Relaxed structures from a DFT study of Si on In's site next to Si on In's site in In2O3 (Ia-3); on the In site with 6 O at 2.13 to 2.23 Å

They can include metastable forms, forms that only their symmetry keeps from distorting, and reference structures, such as a clean host or a free molecule. Many lattices were held, and may come from another functional. Learned potentials proposed many of the starting structures, and made any amorphous part.

A supercell with the defect (62 In, 96 O and 2 Si atoms, charge +2), relaxed in r2SCAN:
160
Lattice="0 -10.157 -10.157 0 -10.157 10.157 -10.157 0 10.157" pbc="T T T"
In -2.228 -10.157 -7.595
O -1.004 -11.59 -6.398
O -1.435 -8.814 -6.055
In -2.573 -12.34 -5.056
In -0.009 -10.158 -5.071
O -1.429 -13.906 -4.103
O -3.746 -8.809 -4.134
O -4.16 -11.569 -3.724
O -1.371 -11.125 -3.651
O -0.987 -6.481 -3.747
In -0.011 -12.698 -2.887
In -2.169 -15.26 -2.527
Si -7.594 -10.155 -2.524
In -2.914 -10.159 -2.54
In -2.222 -5.082 -2.544
In -5.085 -12.716 -2.196
In -0.01 -7.617 -2.199
O -6.627 -11.09 -1.511
O -3.718 -14.267 -1.434
O -1.357 -9.199 -1.447
O -0.945 -13.824 -1.331
O -4.127 -8.743 -1.328
O -1.023 -3.699 -1.336
O -1.363 -16.602 -1.008
O -3.742 -11.506 -0.965
O -1.43 -6.437 -0.978
In -5.058 -15.23 -0.018
In -2.536 -13.039 -0.007
In -7.669 -12.374 0.026
In -5.098 -10.152 0.014
In -0.018 -10.169 -0.021
In -2.553 -7.963 -0.002
In -0.017 -5.082 0.004
In -2.548 -2.887 0.005
In -0.036 -0.082 -0.027
O -6.561 -8.831 0.929
O -3.636 -16.563 0.967
O -1.449 -11.499 0.968
O -3.652 -6.41 0.97
O -1.482 -1.346 1.014
O -0.94 -18.918 1.298
O -4.106 -13.802 1.332
O -6.075 -11.577 1.307
O -1.008 -8.738 1.311
O -4.113 -3.64 1.344
O -1.324 -14.272 1.424
O -3.766 -9.19 1.441
O -6.405 -6.056 1.412
O -1.341 -4.114 1.438
O -8.847 -11.106 1.471
In -5.07 -7.611 2.203
In -0.023 -2.547 2.223
In -2.871 -15.228 2.528
In -2.866 -5.076 2.545
In -7.294 -10.157 2.558
In -2.175 -10.149 2.555
In -0.013 -7.647 2.843
In -5.062 -12.685 2.866
In -10.156 -7.622 2.876
In -5.076 -2.511 2.881
O -1.273 -6.058 3.65
O -4.143 -16.697 3.74
O -1.348 -16.205 3.655
O -6.404 -14.271 3.653
O -9.18 -13.869 3.749
O -3.718 -11.13 3.651
O -8.822 -9.168 3.679
O -6.05 -8.732 3.723
O -4.08 -6.492 3.738
O -6.404 -4.069 3.66
O -3.829 -0.899 3.703
O -0.904 -11.56 3.762
O -3.63 -13.902 4.102
O -6.484 -11.508 4.106
O -1.422 -8.814 4.146
O -8.74 -6.382 4.113
O -3.646 -3.718 4.103
In -2.547 -17.441 5.077
In -5.067 -15.233 5.054
In -0.008 -15.189 5.077
In -7.613 -13.05 5.074
In -2.481 -12.336 5.053
In -5.06 -10.158 5.076
In -7.62 -7.945 5.084
In -2.535 -7.284 5.08
In -5.062 -5.076 5.077
In -0.001 -5.086 5.085
In -7.584 -2.84 5.113
O -6.658 -16.747 5.971
O -8.739 -11.518 6.031
O -1.409 -13.857 6.075
O -3.648 -8.825 6.064
O -6.505 -6.402 6.052
O -6.048 -13.88 6.419
O -4.042 -11.592 6.414
O -9.191 -8.735 6.429
O -0.932 -6.539 6.4
O -6.039 -3.656 6.415
O -3.797 -16.219 6.491
O -8.816 -14.307 6.509
O -1.196 -11.057 6.474
O -6.41 -9.187 6.497
O -3.718 -6.056 6.503
O -8.805 -3.946 6.511
O -6.407 -19.501 6.814
In -5.102 -17.797 7.289
In -5.067 -7.622 7.287
In -0.008 -12.649 7.369
In -7.288 -15.239 7.631
In -7.952 -10.157 7.615
In -2.826 -10.146 7.607
In -7.282 -5.061 7.618
In -10.005 -17.836 7.798
In -5.063 -12.687 7.945
O -8.45 -19.253 8.628
O -8.783 -16.334 8.734
O -3.762 -14.261 8.722
O -6.392 -11.113 8.742
O -1.205 -9.157 8.662
O -8.822 -6.025 8.717
O -6.034 -16.627 8.77
O -9.18 -11.576 8.783
O -4.049 -8.728 8.837
O -6.05 -6.508 8.819
O -9.317 -1.601 9.015
O -6.513 -13.89 9.174
O -3.619 -11.476 9.174
O -8.722 -8.811 9.205
O -6.492 -3.705 9.185
In -7.57 -17.452 10.119
In -7.619 -12.366 10.143
In -2.491 -7.934 10.148
In -10.153 -15.278 10.164
In -5.072 -15.216 10.164
In -5.05 -10.153 10.182
In -7.622 -7.271 10.161
O -8.724 -13.942 11.125
O -8.747 -3.754 11.161
O -6.492 -8.794 11.25
O -9.151 -16.726 11.471
O -6.061 -11.548 11.523
O -8.825 -11.183 11.508
O -9.182 -6.497 11.513
O -3.751 -9.144 11.624
O -6.408 -6.029 11.552
In -10.155 -12.698 12.348
In -5.103 -7.574 12.363
In -7.939 -15.232 12.7
In -7.373 -10.152 12.684
In -7.932 -5.069 12.669
O -8.996 -9.295 13.594
O -9.152 -13.754 13.926
O -6.589 -11.42 14.284
O -6.499 -8.463 14.269
O -8.515 -6.519 14.257
In -10.018 -10.059 15.245
Si -7.633 -7.6 15.183
In -5.214 -10.13 15.31
O -8.813 -8.3 16.122
O -8.43 -11.084 16.652
